Relaxed structures: Fm-3m Pt(110) on P63/mmc MnSb(10-10)

2 cells of Pt(110) on 1 of MnSb(10-10), with [001] along [1-210]; the film is strained by +4.8% and +3.5% in the plane and −3.3% along its normal. The learned potential PET-MAD placed the film on the substrate, for up to three pairs of terminations. DFT then relaxed up to 6 Å on each side of the interface, with the rest of the substrate held and the rest of the film rigid, and the same atoms of each slab alone.

The interface (Mn8Pt18Sb8), relaxed in r2SCAN+rVV10:
34
Lattice="4.1246 0 0 0 5.7632 0 0 0 38.4" pbc="T T F"
Sb 0 1.441 6.73
Mn 2.062 0 7.921
Mn 2.062 2.882 7.921
Sb 0 4.322 9.111
Sb 2.062 1.441 10.302
Mn 0 0 11.493
Mn 0 2.882 11.493
Sb 2.062 4.322 12.684
Sb 0 1.441 13.874
Mn 2.061 2.886 15.06
Mn 2.061 5.76 15.062
Sb 4.123 4.322 16.255
Sb 2.06 1.443 17.422
Mn 4.122 0.02 18.615
Mn 4.122 2.861 18.621
Sb 2.054 4.337 20.032
Pt 4.104 0.105 21.163
Pt 4.104 2.831 21.168
Pt 2.038 1.474 22.505
Pt 2.031 4.359 22.633
Pt 4.096 0.047 23.917
Pt 4.096 2.913 23.918
Pt 2.036 1.484 25.228
Pt 2.037 4.366 25.268
Pt 4.103 0.046 26.603
Pt 4.103 2.928 26.603
Pt 2.042 1.487 27.927
Pt 2.042 4.369 27.927
Pt 4.107 0.046 29.222
Pt 4.107 2.928 29.222
Pt 2.049 1.483 30.762
Pt 2.049 4.365 30.762
Pt 4.113 0.04 31.794
Pt 4.113 2.921 31.794

The strained slab of Fm-3m Pt(110) alone (Pt18), relaxed in r2SCAN+rVV10:
18
Lattice="4.1246 0 0 0 5.7632 0 0 0 24" pbc="T T F"
Pt 4.093 1.101 6.848
Pt 4.093 3.983 6.848
Pt 2.031 2.479 7.71
Pt 2.031 5.361 7.71
Pt 4.092 0.305 9.345
Pt 4.092 3.187 9.345
Pt 2.029 1.67 10.53
Pt 2.029 4.551 10.53
Pt 4.091 0.057 11.939
Pt 4.091 2.938 11.939
Pt 2.03 1.498 13.263
Pt 2.03 4.379 13.263
Pt 4.095 0.057 14.558
Pt 4.095 2.938 14.558
Pt 2.038 1.494 16.097
Pt 2.038 4.375 16.097
Pt 4.102 0.05 17.13
Pt 4.102 2.932 17.13
